Relaxed crystal structures

Zr2S5 (P21/m), relaxed in r2SCAN+rVV10:
{"group": "P2_1/m", "cell": {"a": 10.403, "b": 3.654, "c": 8.883, "beta": 114.79}, "sites": [["Zr", "2e", 0.1328, 0.25, 0.2325], ["Zr", "2e", 0.4, 0.75, 0.0956], ["S", "2e", 0.1315, 0.75, 0.0192], ["S", "2e", 0.008, 0.75, 0.3337], ["S", "2e", 0.2273, 0.75, 0.4628], ["S", "2e", 0.4158, 0.25, 0.2982], ["S", "2e", 0.3475, 0.25, 0.8683]]}

Zr2S5 (Cmcm), relaxed in r2SCAN+rVV10:
{"group": "Cmcm", "cell": {"a": 3.634, "b": 18.406, "c": 10.05}, "sites": [["Zr", "4a", 0, 0, 0], ["Zr", "4c", 0, 0.6346, 0.25], ["S", "4c", 0, 0.0292, 0.25], ["S", "8f", 0, 0.5956, 0.984], ["S", "8f", 0, 0.2184, 0.1467]]}

Zr2S5 (P21/m), relaxed in r2SCAN+rVV10:
{"group": "P2_1/m", "cell": {"a": 5.134, "b": 3.703, "c": 15.188, "beta": 93.33}, "sites": [["Zr", "2e", 0.0508, 0.75, 0.1138], ["Zr", "2e", 0.6043, 0.25, 0.2982], ["S", "2e", 0.2515, 0.25, 0.0258], ["S", "2e", 0.0888, 0.25, 0.2373], ["S", "2e", 0.5783, 0.75, 0.1764], ["S", "2e", 0.8194, 0.75, 0.4015], ["S", "2e", 0.4159, 0.75, 0.3992]]}

Zr2S5 (P21/m), relaxed in r2SCAN+rVV10:
{"group": "P2_1/m", "cell": {"a": 51.363, "b": 3.653, "c": 8.892, "beta": 113.89}, "sites": [["Zr", "2e", 0.8067, 0.25, 0.5867], ["Zr", "2e", 0.915, 0.25, 0.904], ["Zr", "2e", 0.0238, 0.25, 0.2264], ["Zr", "2e", 0.1329, 0.25, 0.549], ["Zr", "2e", 0.2427, 0.25, 0.8724], ["Zr", "2e", 0.2988, 0.75, 0.7487], ["Zr", "2e", 0.341, 0.25, 0.5663], ["Zr", "2e", 0.3866, 0.75, 0.404], ["Zr", "2e", 0.4318, 0.25, 0.2414], ["Zr", "2e", 0.4774, 0.75, 0.081], ["S", "2e", 0.8105, 0.75, 0.3852], ["S", "2e", 0.78, 0.75, 0.6814], ["S", "2e", 0.8238, 0.75, 0.816], ["S", "2e", 0.9196, 0.75, 0.7066], ["S", "2e", 0.8888, 0.75, 0.0006], ["S", "2e", 0.9325, 0.75, 0.1349], ["S", "2e", 0.0285, 0.75, 0.0294], ["S", "2e", -0.0023, 0.75, 0.323], ["S", "2e", 0.0413, 0.75, 0.4572], ["S", "2e", 0.1372, 0.75, 0.3511], ["S", "2e", 0.1068, 0.75, 0.6465], ["S", "2e", 0.1505, 0.75, 0.7795], ["S", "2e", 0.2446, 0.75, 0.6665], ["S", "2e", 0.2171, 0.75, 0.9712], ["S", "2e", 0.261, 0.75, 0.1023], ["S", "2e", 0.3006, 0.25, 0.9472], ["S", "2e", 0.2894, 0.25, 0.5237], ["S", "2e", 0.3504, 0.75, 0.7859], ["S", "2e", 0.3333, 0.75, 0.3501], ["S", "2e", 0.3943, 0.25, 0.6192], ["S", "2e", 0.3787, 0.25, 0.1871], ["S", "2e", 0.4395, 0.75, 0.4577], ["S", "2e", 0.4242, 0.75, 0.0255], ["S", "2e", 0.4849, 0.25, 0.2969], ["S", "2e", 0.4696, 0.25, 0.8645]]}

Zr2S5 (C2/m), relaxed in r2SCAN+rVV10:
{"group": "I2/m", "cell": {"a": 25.938, "b": 3.677, "c": 19.059, "beta": 93.39}, "sites": [["Zr", "4i", 0.3019, 0, 0.3235], ["Zr", "4i", 0.1006, 0, 0.324], ["Zr", "4i", 0.9027, 0, 0.3204], ["Zr", "4i", 0.7007, 0, 0.3256], ["Zr", "4i", 0.5012, 0, 0.3244], ["Zr", "4i", 0.7985, 0, -0.0007], ["S", "4i", 0.7983, 0, 0.7255], ["S", "4i", 0.5992, 0, 0.7275], ["S", "4i", 0.399, 0, 0.7215], ["S", "4i", 0.1978, 0, 0.7302], ["S", "4i", 0.9996, 0, 0.7263], ["S", "4i", 0.6438, 0, 0.9057], ["S", "4i", 0.564, 0, 0.9054], ["S", "4i", 0.4469, 0, 0.9004], ["S", "4i", 0.3666, 0, 0.9026], ["S", "4i", 0.0445, 0, 0.905], ["S", "4i", 0.9643, 0, 0.9055], ["S", "4i", 0.8513, 0, 0.8922], ["S", "4i", 0.253, 0, 0.893], ["S", "4i", 0.2472, 0, 0.4339], ["S", "4i", 0.6486, 0, 0.4381]]}

Zr2S5 (C2/m), relaxed in r2SCAN+rVV10:
{"group": "C2/m", "cell": {"a": 18.865, "b": 3.65, "c": 10.405, "beta": 116.43}, "sites": [["Zr", "4i", 0.3609, 0, 0.1387], ["Zr", "4i", 0.7959, 0, 0.4028], ["S", "4i", 0.759, 0, 0.132], ["S", "4i", 0.9108, 0, 0.0184], ["S", "4i", 0.9706, 0, 0.2413], ["S", "4i", 0.3924, 0, 0.4235], ["S", "4i", 0.1874, 0, 0.3438]]}

ZrS2 (P21/m), no spin, relaxed in r2SCAN+rVV10:
{"group": "P2_1/m", "cell": {"a": 5.085, "b": 3.825, "c": 6.577, "beta": 108.06}, "sites": [["Zr", "2e", 0.14, 0.75, 0.2737], ["S", "2e", 0.2708, 0.25, 0.0655], ["S", "2e", 0.2759, 0.25, 0.5689]]}

Zr2S5 (P21/m), relaxed in r2SCAN+rVV10:
{"group": "P2_1/m", "cell": {"a": 8.891, "b": 3.654, "c": 18.822, "beta": 91.43}, "sites": [["Zr", "2e", 0.0745, 0.25, 0.338], ["Zr", "2e", 0.1452, 0.25, 0.0739], ["Zr", "2e", 0.1897, 0.25, 0.8011], ["Zr", "2e", 0.638, 0.25, 0.5572], ["S", "2e", 0.0213, 0.25, 0.2028], ["S", "2e", 0.0659, 0.25, 0.9342], ["S", "2e", 0.1195, 0.25, 0.6572], ["S", "2e", 0.1655, 0.25, 0.4668], ["S", "2e", 0.5579, 0.25, 0.4235], ["S", "2e", 0.6259, 0.25, 0.245], ["S", "2e", 0.6477, 0.25, 0.1354], ["S", "2e", 0.6691, 0.25, 0.9698], ["S", "2e", 0.6928, 0.25, 0.8604], ["S", "2e", 0.7241, 0.25, 0.6858]]}
